Relaxed structures from a DFT study of a Si vacancy near the interface of pseudomorphic Si0.75Ge0.25 on Si(001)

They can include metastable forms and reference structures, such as a clean host or a free molecule. Learned potentials proposed many of the starting structures, and made any amorphous part.

A periodic cell (Ge60Si419, charge +2), relaxed in HSE06:
479
Lattice="12.174 12.174 0 -12.174 12.174 0 0 0 32.9198" pbc="T T T"
Si -0.611 1.855 0.691
Ge -1.831 5.475 0.714
Si 1.829 6.684 0.707
Si -6.705 7.927 0.705
Si 5.468 7.927 0.705
Ge -3.054 9.135 0.713
Ge 9.119 9.134 0.713
Ge 0.629 10.307 0.689
Si -7.904 11.566 0.714
Si 4.269 11.565 0.714
Si -4.26 12.773 0.685
Si 7.914 12.773 0.685
Si -0.611 14.028 0.69
Si -9.137 15.206 0.709
Si 3.037 15.205 0.71
Si -5.496 16.462 0.688
Si 6.679 16.462 0.688
Ge -1.831 17.648 0.714
Si 1.829 18.857 0.708
Ge 0.63 22.482 0.69
Ge 0.013 0.026 2.086
Si -1.205 3.633 2.105
Si 2.405 4.85 2.058
Si -6.067 6.111 2.053
Si 6.106 6.111 2.052
Si -2.422 7.31 2.12
Si 1.231 8.478 2.108
Si -7.317 9.739 2.086
Si 4.856 9.739 2.086
Si -3.704 10.98 2.087
Si 8.469 10.979 2.087
Ge 0.013 12.199 2.086
Si -8.515 13.39 2.079
Si 3.659 13.389 2.079
Ge -4.864 14.618 2.081
Ge 7.31 14.618 2.081
Si -1.204 15.806 2.104
Si 2.406 17.023 2.058
Si -2.423 19.483 2.119
Si 1.231 20.652 2.107
Ge 4.248 5.498 3.437
Si -4.262 6.712 3.436
Ge 4.249 17.671 3.436
Si -4.264 18.885 3.435
Si -3.01 3.03 3.477
Si 0.603 4.277 3.459
Si -0.591 7.894 3.477
Si -9.134 9.137 3.465
Si 3.04 9.137 3.466
Si -5.505 10.354 3.46
Si 6.668 10.354 3.461
Ge -1.869 11.569 3.497
Ge 10.304 11.57 3.497
Si -10.309 12.786 3.467
Si 1.865 12.785 3.467
Si -6.705 13.971 3.46
Si 5.469 13.97 3.46
Si -3.01 15.203 3.476
Si 0.603 16.449 3.459
Si -0.592 20.067 3.476
Si 3.61 7.32 4.84
Si -4.877 8.519 4.788
Si 7.294 8.517 4.787
Si -1.199 9.71 4.828
Si -9.706 10.976 4.822
Si 2.468 10.976 4.824
Si -6.085 12.178 4.838
Si 6.087 12.178 4.839
Si 3.611 19.494 4.839
Si -1.2 21.883 4.826
Ge 1.209 2.436 4.87
Ge -3.64 4.88 4.854
Si 0.005 6.078 4.857
Si -2.454 13.42 4.895
Si 9.719 13.42 4.895
Ge 1.21 14.609 4.87
Ge -7.305 15.801 4.876
Ge 4.87 15.8 4.877
Ge -3.641 17.054 4.853
Si 0.005 18.251 4.855
Si 1.822 6.683 6.226
Ge -6.693 7.884 6.203
Ge 5.479 7.883 6.205
Ge -3.037 9.081 6.205
Ge 0.621 10.371 6.224
Si -7.912 11.619 6.199
Si 4.261 11.62 6.202
Si -4.287 12.817 6.223
Si 7.885 12.818 6.223
Si 1.823 18.856 6.223
Ge -3.039 21.253 6.2
Ge 0.621 22.544 6.221
Si -0.642 1.828 6.273
Si 3.03 3.051 6.286
Si -1.789 5.465 6.254
Si -0.64 14.001 6.273
Si 3.031 15.224 6.287
Si -5.466 16.427 6.264
Si 6.708 16.427 6.264
Si -1.79 17.639 6.251
Si -0.001 0.031 7.643
Si -1.217 3.652 7.643
Si 2.429 4.878 7.625
Si -2.451 7.247 7.62
Si 1.209 8.499 7.582
Ge -7.289 9.789 7.596
Ge 4.881 9.789 7.599
Ge -3.63 10.981 7.616
Ge 8.539 10.978 7.611
Si 0.001 12.207 7.646
Si -8.516 13.401 7.618
Si 3.658 13.401 7.624
Si -4.87 14.615 7.621
Si 7.303 14.615 7.623
Si -1.216 15.826 7.639
Si 2.429 17.053 7.623
Si -6.095 18.225 7.627
Si 6.081 18.226 7.625
Si -2.453 19.421 7.617
Si 1.209 20.673 7.579
Si 0.614 4.268 9.003
Si 4.26 5.443 8.992
Si -4.27 6.647 8.975
Ge -0.619 7.918 9.005
Ge 3.005 9.146 9.002
Si -5.461 10.357 9.002
Si 6.712 10.358 9.001
Si -1.793 11.582 9.032
Si 10.376 11.578 9.023
Si -10.34 12.807 8.987
Si 1.834 12.809 8.994
Si -6.697 14.031 8.98
Si 5.479 14.031 8.986
Si -3.048 15.206 8.997
Si 9.123 15.206 9.001
Si 0.614 16.443 9
Si 4.262 17.618 8.988
Si -4.27 18.822 8.975
Ge -0.619 20.091 8.999
Ge 3.007 21.319 8.996
Si 1.258 2.453 10.359
Si -3.693 4.845 10.36
Si 0.029 6.077 10.386
Ge 3.658 7.269 10.409
Ge -4.855 8.503 10.376
Ge 7.313 8.504 10.376
Si -1.219 9.765 10.415
Si -9.796 10.989 10.368
Si 2.374 10.991 10.375
Ge -6.052 12.205 10.376
Ge 6.121 12.202 10.383
Si -2.439 13.396 10.375
Si 9.731 13.386 10.369
Si 1.254 14.635 10.362
Si -7.308 15.817 10.385
Si 4.866 15.823 10.386
Si -3.692 17.016 10.353
Si 0.026 18.252 10.381
Ge 3.662 19.444 10.405
Si -1.223 21.938 10.408
Ge -0.582 1.8 11.743
Ge -1.854 5.51 11.734
Ge -1.855 17.685 11.731
Si 3.042 3.053 11.765
Si 1.809 6.674 11.796
Si -6.672 7.87 11.794
Si 5.498 7.875 11.796
Si -3.035 9.162 11.78
Si 9.136 9.165 11.777
Si 0.608 10.346 11.773
Ge -7.952 11.581 11.758
Ge 4.22 11.583 11.764
Si -4.219 12.805 11.79
Si 7.958 12.805 11.796
Ge -0.576 13.982 11.758
Si 3.045 15.234 11.764
Si -5.488 16.432 11.754
Si 6.681 16.434 11.762
Si 1.81 18.848 11.787
Si 0.608 22.518 11.761
Si -2.475 7.338 13.141
Si 1.24 8.527 13.127
Si -4.85 14.631 13.124
Si 7.322 14.631 13.131
Si -2.489 19.511 13.133
Si 1.241 20.701 13.114
Ge -1.216 3.659 13.178
Si 2.45 4.865 13.151
Ge -7.283 9.715 13.176
Ge 4.877 9.715 13.184
Si -3.641 10.973 13.153
Si 8.531 10.965 13.162
Si 0.01 12.138 13.168
Si -8.558 13.409 13.154
Si 3.607 13.422 13.152
Ge -1.217 15.855 13.195
Si 2.448 17.051 13.156
Si -6.081 18.237 13.158
Si 6.091 18.244 13.171
Si 0.015 24.303 13.161
Si 0.649 4.261 14.523
Si 4.263 5.482 14.528
Si -4.264 6.699 14.529
Ge -0.619 7.946 14.512
Si -1.82 11.554 14.52
Si 10.365 11.566 14.523
Si -10.358 12.751 14.524
Si 1.827 12.75 14.521
Ge -6.694 14.009 14.528
Ge 5.473 14.009 14.527
Si -3.084 15.248 14.543
Si 9.093 15.25 14.538
Si 0.666 16.446 14.545
Si 4.251 17.653 14.543
Si -4.273 18.879 14.528
Ge -0.621 20.119 14.489
Si 3.023 21.277 14.536
Si 3.017 9.11 14.556
Si -5.437 10.358 14.551
Si 6.728 10.364 14.554
Ge 1.238 2.419 15.924
Si -3.658 4.887 15.912
Ge 0.022 6.073 15.933
Si 3.656 7.297 15.908
Si -4.849 8.524 15.898
Si 7.303 8.525 15.899
Si -1.228 9.772 15.927
Si -9.715 10.923 15.906
Si 2.427 10.946 15.907
Si -6.081 12.154 15.918
Si 6.078 12.157 15.927
Ge -2.458 13.393 15.911
Ge 9.713 13.392 15.916
Ge 1.226 14.597 15.931
Si -7.3 15.861 15.921
Si 4.873 15.863 15.93
Si -3.67 17.064 15.904
Si 3.655 19.502 15.93
Si -1.238 21.913 15.932
Ge 0.009 18.291 15.966
Si 0.583 22.613 17.219
Si -0.613 1.819 17.302
Si -1.843 5.454 17.294
Si 1.866 6.704 17.311
Si -6.672 7.912 17.262
Si 5.479 7.927 17.267
Si -3.041 9.123 17.281
Si 9.11 9.139 17.281
Si 0.605 10.357 17.28
Si -7.913 11.568 17.272
Si 4.244 11.567 17.273
Si -4.295 12.767 17.308
Si 7.871 12.773 17.307
Si -0.623 13.996 17.32
Si -9.091 15.235 17.303
Si 3.071 15.245 17.296
Si 6.702 16.448 17.282
Si -5.477 16.452 17.281
Si -1.856 17.624 17.297
Si 1.872 18.895 17.337
Si -6.08 6.093 18.644
Si 6.098 6.107 18.636
Si -2.429 7.297 18.646
Si 1.222 8.532 18.645
Si -7.333 9.722 18.607
Si 4.86 9.745 18.64
Si -3.674 10.937 18.648
Si -8.509 13.393 18.642
Si -4.878 14.615 18.643
Si 7.295 14.616 18.65
Si -2.42 19.485 18.613
Si -1.219 3.642 18.671
Si 2.453 4.875 18.663
Si 8.502 10.953 18.654
Si -0.01 12.166 18.658
Si 3.652 13.399 18.652
Si -1.231 15.819 18.666
Si 2.439 17.066 18.696
Si 0.002 24.336 18.691
Si 0.616 4.266 20.012
Si 4.28 5.489 20.018
Si -4.257 6.695 20.007
Si -0.604 7.91 20.003
Si 3.042 9.137 20.01
Si -5.506 10.332 20.017
Si 6.681 10.346 20.011
Si -1.843 11.552 20.012
Si 10.324 11.569 20.012
Si -10.335 12.798 20.009
Si 1.822 12.781 20.008
Si -6.693 14.003 20.012
Si 5.478 13.997 20.014
Si -3.056 15.207 20.016
Si 9.122 15.214 20.016
Si 0.603 16.419 20.015
Si 4.286 17.641 20.021
Si -4.251 18.879 20.02
Si 3.039 21.281 19.992
Si -0.661 20.061 20.058
Si -9.775 10.939 21.336
Si 1.217 2.442 21.375
Si -3.654 4.87 21.372
Si 0.002 6.09 21.371
Si 3.654 7.311 21.37
Si -4.879 8.514 21.367
Si 7.302 8.526 21.369
Si -1.223 9.731 21.368
Si 2.435 10.959 21.372
Si -6.094 12.169 21.362
Si 6.085 12.173 21.374
Si -2.445 13.38 21.37
Si 9.733 13.395 21.38
Si 1.217 14.598 21.377
Si -7.3 15.829 21.371
Si 4.874 15.814 21.383
Si -3.652 17.042 21.364
Si 0.035 18.25 21.369
Si 3.624 19.456 21.355
Si -1.195 21.936 21.363
Si -0.609 1.828 22.731
Si 3.045 3.048 22.73
Si -1.825 5.478 22.728
Si 1.828 6.698 22.73
Si -6.706 7.922 22.722
Si 5.477 7.913 22.735
Si -3.048 9.127 22.73
Si 0.604 10.347 22.727
Si -7.918 11.543 22.71
Si 4.258 11.566 22.733
Si -4.267 12.772 22.732
Si 7.909 12.779 22.734
Si -0.616 13.993 22.728
Si 3.041 15.214 22.734
Si -5.478 16.435 22.734
Si 6.699 16.43 22.735
Si -1.836 17.66 22.726
Si -3.044 21.289 22.726
Si 0.611 22.524 22.747
Si 1.829 18.868 22.754
Si -0.003 0.008 24.097
Si -1.219 3.654 24.092
Si 2.434 4.872 24.091
Si 6.088 6.087 24.091
Si -2.439 7.301 24.088
Si 1.215 8.523 24.089
Si -7.315 9.735 24.088
Si 4.871 9.741 24.09
Si -3.656 10.95 24.092
Si 8.532 10.957 24.088
Si -0.004 12.17 24.091
Si -8.534 13.381 24.073
Si 3.65 13.389 24.095
Si -4.871 14.603 24.086
Si 7.305 14.605 24.096
Si -1.212 15.825 24.083
Si 2.435 17.033 24.101
Si 6.073 18.256 24.083
Si -2.429 19.478 24.093
Si 1.215 20.696 24.102
Si 4.26 5.476 25.449
Si -4.268 6.696 25.444
Si -0.612 7.913 25.449
Si 3.042 9.131 25.448
Si -5.483 10.344 25.449
Si 6.699 10.341 25.447
Si -6.701 13.988 25.437
Si -3.046 15.217 25.444
Si -3.043 3.041 25.452
Si 0.608 4.263 25.451
Si -9.132 9.132 25.458
Si -1.829 11.564 25.452
Si 10.349 11.566 25.457
Si -10.348 12.785 25.453
Si 1.822 12.782 25.451
Si 5.477 13.997 25.452
Si 0.605 16.434 25.456
Si 4.259 17.649 25.455
Si -4.261 18.866 25.452
Si -0.61 20.087 25.461
Si 1.217 2.439 26.812
Si -3.661 4.867 26.807
Si -0.004 6.088 26.811
Si 3.651 7.304 26.805
Si -4.873 8.518 26.808
Si 7.308 8.519 26.81
Si -1.219 9.738 26.811
Si -9.74 10.96 26.813
Si 2.435 10.957 26.809
Si -6.093 12.171 26.807
Si 6.089 12.17 26.808
Si -2.434 13.393 26.81
Si 9.739 13.393 26.817
Si 1.216 14.607 26.814
Si -7.309 15.818 26.8
Si 4.869 15.821 26.812
Si -3.654 17.037 26.809
Si -0.003 18.258 26.817
Si 3.65 19.476 26.811
Si -1.218 21.914 26.817
Si -0.607 1.829 28.175
Si 3.045 3.044 28.17
Si -1.833 5.476 28.167
Si 1.826 6.698 28.167
Si -6.697 7.908 28.167
Si 5.478 7.908 28.163
Si -3.047 9.132 28.169
Si 9.129 9.131 28.175
Si 0.61 10.348 28.168
Si -7.916 11.567 28.174
Si 4.26 11.563 28.169
Si -4.267 12.783 28.166
Si 7.909 12.781 28.172
Si -0.609 14.002 28.175
Si 3.044 15.218 28.171
Si -5.485 16.426 28.165
Si 6.691 16.43 28.173
Si -1.832 17.646 28.173
Si 1.826 18.871 28.173
Si 0.611 22.523 28.173
Si 0.005 0.002 29.531
Si -1.221 3.654 29.536
Si 2.436 4.873 29.526
Si 6.077 6.08 29.523
Si -2.443 7.301 29.524
Si 1.22 8.524 29.528
Si -7.302 9.734 29.523
Si 4.873 9.733 29.521
Si -3.655 10.96 29.529
Si 8.52 10.959 29.534
Si 0.004 12.174 29.528
Si -8.522 13.395 29.534
Si 3.654 13.392 29.532
Si -4.877 14.604 29.531
Si 7.298 14.604 29.535
Si -1.219 15.825 29.54
Si 2.436 17.045 29.53
Si 6.077 18.256 29.529
Si -2.442 19.473 29.527
Si 1.221 20.698 29.532
Si 0.615 4.265 30.889
Si 4.255 5.479 30.897
Si -4.273 6.696 30.883
Si -0.612 7.907 30.875
Si -9.12 9.125 30.89
Si 3.054 9.124 30.887
Si 6.69 10.348 30.888
Si -5.484 10.35 30.887
Si -1.824 11.573 30.884
Si 10.351 11.573 30.887
Si -10.346 12.784 30.895
Si 1.828 12.782 30.892
Si -6.701 14.001 30.902
Si 5.473 14 30.902
Si -3.052 15.211 30.892
Si 9.124 15.213 30.892
Si 0.615 16.437 30.892
Si 4.255 17.653 30.899
Si -4.274 18.867 30.881
Si -0.611 20.081 30.878
Si -3.68 4.866 32.236
Si 0.019 6.098 32.243
Si -4.9 8.515 32.24
Si 7.272 8.513 32.239
Si -1.222 9.734 32.217
Si -9.699 10.961 32.239
Si 2.475 10.96 32.238
Si -3.681 17.039 32.236
Si 0.019 18.271 32.245
Si -1.222 21.909 32.219
Si 1.219 2.438 32.253
Si 3.649 7.304 32.265
Si -6.088 12.171 32.257
Si 6.085 12.17 32.258
Si -2.432 13.391 32.257
Si 9.742 13.392 32.259
Si 1.22 14.61 32.253
Si -7.319 15.828 32.262
Si 4.856 15.827 32.264
Si 3.649 19.478 32.267

A periodic cell (Ge60Si419, charge +1, net moment 1 μB), relaxed in HSE06:
479
Lattice="12.174 12.174 0 -12.174 12.174 0 0 0 32.9198" pbc="T T T"
Si -0.611 1.854 0.691
Ge -1.831 5.474 0.713
Si 1.828 6.682 0.706
Si -6.705 7.927 0.704
Si 5.467 7.924 0.703
Ge -3.054 9.135 0.712
Ge 9.118 9.132 0.71
Ge 0.629 10.306 0.688
Si -7.904 11.565 0.714
Si 4.269 11.564 0.713
Si -4.26 12.772 0.684
Si 7.914 12.772 0.684
Si -0.611 14.027 0.689
Si -9.137 15.204 0.709
Si 3.038 15.204 0.708
Si -5.496 16.46 0.686
Si 6.68 16.462 0.687
Ge -1.833 17.646 0.711
Si 1.829 18.856 0.707
Ge 0.629 22.48 0.689
Ge 0.013 0.026 2.087
Si -1.204 3.632 2.106
Si 2.406 4.849 2.059
Si -6.065 6.112 2.053
Si 6.107 6.11 2.052
Si -2.421 7.311 2.12
Si 1.232 8.478 2.108
Si -7.316 9.739 2.087
Si 4.857 9.738 2.086
Si -3.703 10.98 2.087
Si 8.469 10.979 2.086
Ge 0.014 12.199 2.087
Si -8.514 13.39 2.08
Si 3.66 13.389 2.079
Ge -4.863 14.618 2.081
Ge 7.311 14.618 2.082
Si -1.204 15.806 2.104
Si 2.407 17.023 2.058
Si -2.422 19.483 2.119
Si 1.232 20.652 2.108
Ge 4.249 5.499 3.438
Si -4.261 6.716 3.439
Ge 4.249 17.674 3.437
Si -4.263 18.886 3.437
Si -3.01 3.032 3.479
Si 0.603 4.278 3.461
Si -0.591 7.897 3.479
Si -9.134 9.139 3.467
Si 3.04 9.139 3.467
Si -5.504 10.357 3.463
Si 6.668 10.356 3.462
Ge -1.869 11.572 3.5
Ge 10.303 11.571 3.499
Si -10.309 12.787 3.469
Si 1.866 12.787 3.469
Si -6.704 13.972 3.463
Si 5.469 13.972 3.462
Si -3.009 15.205 3.478
Si 0.603 16.452 3.459
Si -0.592 20.069 3.477
Si 3.612 7.323 4.842
Si -4.875 8.524 4.794
Si 7.296 8.519 4.79
Si -1.197 9.714 4.832
Si -9.705 10.978 4.825
Si 2.47 10.979 4.827
Si -6.083 12.181 4.843
Si 6.088 12.181 4.842
Si 3.612 19.498 4.842
Si -1.199 21.885 4.829
Ge 1.209 2.439 4.873
Ge -3.64 4.884 4.856
Si 0.006 6.081 4.859
Si -2.453 13.424 4.899
Si 9.718 13.423 4.899
Ge 1.21 14.613 4.872
Ge -7.302 15.803 4.88
Ge 4.869 15.804 4.879
Ge -3.639 17.056 4.856
Si 0.006 18.255 4.858
Si 1.824 6.688 6.228
Ge -6.693 7.89 6.208
Ge 5.482 7.888 6.209
Ge -3.036 9.091 6.213
Ge 0.622 10.378 6.229
Si -7.911 11.623 6.203
Si 4.262 11.624 6.207
Si -4.286 12.823 6.23
Si 7.884 12.822 6.229
Si 1.823 18.862 6.227
Ge -3.038 21.257 6.206
Ge 0.621 22.549 6.225
Si -0.643 1.833 6.278
Si 3.031 3.054 6.289
Si -1.789 5.471 6.257
Si -0.64 14.008 6.278
Si 3.029 15.231 6.29
Si -5.463 16.431 6.27
Si 6.707 16.433 6.268
Si -1.788 17.644 6.256
Si 0.001 0.036 7.648
Si -1.218 3.659 7.647
Si 2.432 4.884 7.627
Si -2.45 7.254 7.626
Si 1.211 8.505 7.585
Ge -7.288 9.795 7.604
Ge 4.886 9.793 7.605
Ge -3.626 10.992 7.629
Ge 8.542 10.982 7.617
Si -8.515 13.405 7.624
Si 3.655 13.41 7.627
Si -4.866 14.621 7.63
Si 7.3 14.622 7.627
Si -1.213 15.834 7.647
Si 2.429 17.06 7.629
Si -6.089 18.231 7.633
Si 6.08 18.232 7.63
Si -2.449 19.426 7.624
Si 1.211 20.679 7.585
Si 0.003 12.215 7.653
Si 0.616 4.275 9.004
Si 4.264 5.451 8.994
Si -4.271 6.655 8.981
Ge -0.617 7.927 9.009
Ge 3.007 9.153 9.007
Si -5.46 10.365 9.01
Si 6.716 10.362 9.011
Si -1.788 11.6 9.046
Si 10.378 11.584 9.03
Si -10.338 12.813 8.993
Si 1.834 12.821 9.003
Si -6.695 14.037 8.986
Si 5.472 14.044 8.99
Si -3.043 15.216 9.008
Si 9.12 15.215 9.005
Si 0.616 16.453 9.01
Si 4.261 17.627 8.995
Si -4.265 18.828 8.984
Ge -0.617 20.098 9.01
Ge 3.008 21.326 9.005
Si 1.257 2.463 10.36
Si -3.697 4.854 10.366
Si 0.032 6.085 10.387
Ge 3.662 7.276 10.413
Ge -4.857 8.51 10.385
Ge 7.324 8.509 10.389
Si -1.217 9.776 10.42
Si -9.795 10.997 10.379
Si 2.375 10.999 10.379
Ge -6.05 12.212 10.386
Ge 6.114 12.213 10.38
Si -2.426 13.418 10.398
Si 9.73 13.396 10.371
Si 1.258 14.648 10.376
Si -7.304 15.827 10.387
Si 4.861 15.834 10.396
Si -3.682 17.026 10.368
Si 0.031 18.262 10.396
Ge 3.659 19.451 10.417
Si -1.217 21.946 10.419
Ge -0.582 1.806 11.745
Ge -1.851 5.516 11.733
Si 3.046 3.065 11.763
Si 1.811 6.684 11.799
Si -6.676 7.882 11.806
Si 5.502 7.881 11.803
Si -3.033 9.171 11.784
Si 9.147 9.172 11.796
Si 0.609 10.36 11.779
Ge -7.951 11.588 11.77
Ge 4.218 11.592 11.768
Si -4.214 12.817 11.797
Si 7.947 12.818 11.789
Ge -0.566 14.02 11.793
Si 3.041 15.252 11.783
Si -5.484 16.439 11.76
Si 6.675 16.45 11.772
Ge -1.848 17.699 11.752
Si 1.811 18.861 11.808
Si 0.612 22.525 11.776
Si -2.47 7.344 13.138
Si 1.241 8.538 13.129
Si -4.843 14.641 13.135
Si 7.318 14.642 13.13
Si 1.245 20.712 13.138
Ge -1.216 3.667 13.177
Si 2.451 4.874 13.152
Ge -7.292 9.72 13.194
Ge 4.876 9.723 13.187
Si -3.638 10.983 13.157
Si 8.522 10.986 13.152
Si 0.014 12.154 13.177
Si -8.561 13.425 13.153
Si 3.608 13.431 13.156
Ge -1.184 15.902 13.25
Si 2.449 17.068 13.184
Si -6.075 18.244 13.165
Si 6.082 18.257 13.188
Si -2.464 19.522 13.163
Si 0.011 24.317 13.165
Si -3.084 3.087 14.536
Si 0.651 4.265 14.523
Si 4.266 5.486 14.531
Si -4.257 6.706 14.524
Ge -0.617 7.953 14.513
Si -1.817 11.565 14.525
Si 10.344 11.581 14.51
Si -10.35 12.755 14.522
Si 1.827 12.771 14.532
Ge -6.692 14.011 14.531
Ge 5.473 14.02 14.532
Si -4.265 18.887 14.535
Ge -0.603 20.138 14.542
Si 3.017 9.119 14.56
Si -5.434 10.365 14.553
Si 6.727 10.374 14.553
Si -3.073 15.263 14.552
Si 0.687 16.535 14.635
Si 4.245 17.68 14.576
Si 3.021 21.287 14.571
Ge 1.233 2.424 15.919
Si -3.659 4.895 15.91
Ge 0.021 6.077 15.93
Si 3.654 7.302 15.908
Si -4.826 8.53 15.889
Si 7.302 8.534 15.901
Si -1.221 9.78 15.927
Si -9.753 10.941 15.911
Si 2.429 10.959 15.909
Si -6.091 12.152 15.924
Si 6.078 12.165 15.927
Ge -2.458 13.402 15.918
Ge 9.711 13.409 15.907
Ge 1.233 14.62 15.942
Si -7.294 15.864 15.924
Si 4.873 15.87 15.936
Si -3.646 17.08 15.915
Si -1.243 21.969 15.918
Si 3.653 19.514 15.978
Ge 0.119 18.409 16.114
Si -6.639 7.915 17.249
Si -0.625 1.842 17.303
Si -1.846 5.47 17.294
Si 1.866 6.702 17.31
Si 5.476 7.931 17.265
Si -3.032 9.132 17.28
Si 9.114 9.158 17.267
Si 0.609 10.362 17.281
Si -7.928 11.542 17.267
Si 4.245 11.576 17.277
Si -4.3 12.767 17.306
Si 7.874 12.779 17.302
Si -0.618 14.005 17.323
Si -9.09 15.226 17.3
Si 3.075 15.265 17.315
Si 6.706 16.45 17.283
Si -5.465 16.456 17.282
Si -1.821 17.644 17.306
Si 0.57 22.573 17.253
Si 1.973 19.145 17.632
Si -6.076 6.091 18.645
Si 6.085 6.104 18.633
Si -2.43 7.305 18.644
Si 1.222 8.531 18.644
Si -7.345 9.69 18.602
Si 4.856 9.747 18.639
Si -3.687 10.934 18.647
Si 12.16 12.181 18.642
Si -8.516 13.374 18.633
Si -4.881 14.614 18.643
Si 7.296 14.616 18.648
Si -2.462 19.485 18.603
Si -1.227 3.658 18.66
Si 2.45 4.866 18.658
Si 8.497 10.956 18.651
Si -0.013 12.168 18.659
Si 3.652 13.408 18.654
Si -1.226 15.826 18.673
Si 2.466 17.091 18.701
Si 2.905 21.037 19.736
Si 0.616 4.246 20.006
Si 4.272 5.479 20.016
Si -4.253 6.692 20.006
Si -0.601 7.902 20.002
Si 3.041 9.134 20.009
Si -5.524 10.314 20
Si 6.679 10.341 20.008
Si -1.849 11.545 20.006
Si 10.328 11.578 19.992
Si -10.348 12.747 19.982
Si 1.822 12.78 20.008
Si -6.701 13.988 20.003
Si 5.484 13.983 20.015
Si -3.055 15.201 20.013
Si 9.123 15.214 20.012
Si 0.621 16.418 20.007
Si 4.31 17.603 20.043
Si -4.275 18.871 20.027
Si -0.812 20.017 20.153
Si -9.798 10.791 21.189
Si -6.107 12.148 21.349
Si 3.641 19.442 21.325
Si 1.221 2.404 21.355
Si -3.653 4.865 21.37
Si 0.005 6.074 21.364
Si 3.649 7.303 21.366
Si -4.879 8.509 21.363
Si 7.288 8.521 21.37
Si -1.223 9.724 21.364
Si 2.433 10.955 21.37
Si 6.086 12.161 21.375
Si -2.451 13.371 21.368
Si 9.731 13.39 21.372
Si 1.216 14.596 21.377
Si -7.306 15.815 21.363
Si 4.892 15.786 21.395
Si -3.659 17.032 21.362
Si 0.034 18.227 21.383
Si -1.223 21.954 21.373
Si -7.97 11.474 22.625
Si -0.607 1.815 22.72
Si -1.823 5.469 22.724
Si 1.826 6.685 22.727
Si -6.713 7.904 22.705
Si 5.467 7.905 22.735
Si -3.05 9.118 22.724
Si 9.109 9.109 22.733
Si 0.603 10.34 22.724
Si 4.257 11.56 22.732
Si -4.28 12.757 22.721
Si 7.911 12.774 22.731
Si -0.619 13.984 22.724
Si -9.136 15.199 22.715
Si 3.044 15.204 22.735
Si -5.485 16.422 22.729
Si 6.709 16.418 22.742
Si -1.848 17.646 22.732
Si 1.846 18.861 22.738
Si 0.627 22.499 22.706
Si -8.547 13.328 24.02
Si -1.215 3.641 24.084
Si 2.433 4.853 24.08
Si -2.439 7.293 24.083
Si 1.213 8.513 24.084
Si -7.321 9.723 24.061
Si 4.866 9.734 24.09
Si -3.658 10.942 24.086
Si 8.526 10.954 24.091
Si -0.005 12.163 24.089
Si 3.649 13.381 24.096
Si -4.878 14.587 24.077
Si 7.311 14.595 24.1
Si -1.217 15.811 24.085
Si 2.434 17.027 24.094
Si -6.09 18.25 24.086
Si 6.072 18.25 24.075
Si -2.434 19.471 24.093
Si 1.215 20.683 24.086
Si 0.008 24.334 24.069
Si 0.608 4.253 25.445
Si 4.256 5.463 25.441
Si -4.27 6.686 25.437
Si -0.614 7.905 25.445
Si 3.038 9.122 25.446
Si -5.493 10.334 25.431
Si 6.694 10.335 25.447
Si -1.833 11.556 25.447
Si 10.359 11.553 25.442
Si -10.348 12.769 25.433
Si 1.82 12.774 25.45
Si -6.72 13.957 25.405
Si -3.054 15.205 25.44
Si 0.605 16.425 25.45
Si 4.259 17.642 25.449
Si -4.267 18.857 25.449
Si 3.041 21.296 25.442
Si 5.478 13.99 25.451
Si 9.138 15.205 25.451
Si -0.608 20.078 25.452
Si 1.219 2.425 26.798
Si -3.659 4.859 26.802
Si -0.004 6.079 26.805
Si 3.648 7.293 26.799
Si -4.877 8.511 26.796
Si 7.305 8.512 26.807
Si -1.221 9.731 26.806
Si -9.741 10.95 26.8
Si 2.432 10.949 26.807
Si -6.097 12.159 26.794
Si 6.088 12.165 26.808
Si -2.436 13.384 26.807
Si 9.747 13.38 26.808
Si 1.215 14.6 26.811
Si -7.315 15.793 26.778
Si 4.869 15.816 26.808
Si -3.658 17.027 26.804
Si -0.005 18.25 26.811
Si 3.648 19.47 26.802
Si -1.217 21.905 26.809
Si -0.603 1.82 28.168
Si -1.833 5.469 28.163
Si 1.824 6.69 28.163
Si -6.699 7.902 28.159
Si 5.474 7.899 28.159
Si -3.052 9.125 28.162
Si 0.607 10.341 28.166
Si -7.918 11.558 28.165
Si 4.258 11.557 28.168
Si -4.272 12.774 28.157
Si 7.914 12.773 28.165
Si -0.611 13.996 28.171
Si -9.131 15.208 28.16
Si 3.043 15.212 28.168
Si -5.494 16.41 28.151
Si 6.692 16.424 28.168
Si -1.834 17.638 28.167
Si 1.825 18.865 28.166
Si -3.045 21.299 28.169
Si 0.612 22.516 28.166
Si -1.218 3.647 29.53
Si 2.436 4.864 29.52
Si -2.444 7.296 29.519
Si 1.22 8.518 29.525
Si -7.304 9.729 29.517
Si 4.871 9.726 29.519
Si -3.657 10.954 29.523
Si 8.521 10.953 29.53
Si -12.167 12.169 29.526
Si 0.003 12.169 29.526
Si -8.523 13.387 29.527
Si 3.653 13.388 29.53
Si -4.879 14.595 29.525
Si 7.301 14.598 29.529
Si -1.22 15.82 29.536
Si 2.436 17.041 29.526
Si -6.101 18.241 29.514
Si 6.077 18.252 29.524
Si -2.443 19.466 29.522
Si 1.22 20.692 29.527
Si 0.615 4.26 30.885
Si 4.253 5.473 30.892
Si -4.274 6.693 30.879
Si -0.614 7.903 30.872
Si -9.121 9.121 30.886
Si 3.052 9.12 30.886
Si -5.485 10.346 30.883
Si 6.689 10.344 30.884
Si -1.827 11.569 30.88
Si 10.352 11.569 30.883
Si -10.345 12.779 30.892
Si 1.827 12.778 30.89
Si -6.702 13.996 30.897
Si 5.475 13.996 30.898
Si -3.054 15.207 30.887
Si 9.125 15.209 30.888
Si 0.614 16.434 30.889
Si 4.255 17.65 30.896
Si -4.278 18.86 30.874
Si -0.612 20.076 30.874
Si -3.679 4.863 32.233
Si 0.019 6.094 32.24
Si -4.9 8.513 32.238
Si 7.271 8.508 32.235
Si -1.222 9.732 32.215
Si -9.699 10.957 32.238
Si 2.475 10.957 32.236
Si -3.682 17.035 32.232
Si 0.019 18.268 32.242
Si -1.222 21.905 32.217
Si 1.219 2.434 32.251
Si 3.649 7.299 32.262
Si -6.089 12.167 32.255
Si 6.086 12.167 32.255
Si -2.433 13.388 32.255
Si 9.743 13.389 32.257
Si 1.22 14.608 32.251
Si -7.319 15.823 32.26
Si 4.857 15.824 32.261
Si 3.65 19.475 32.264
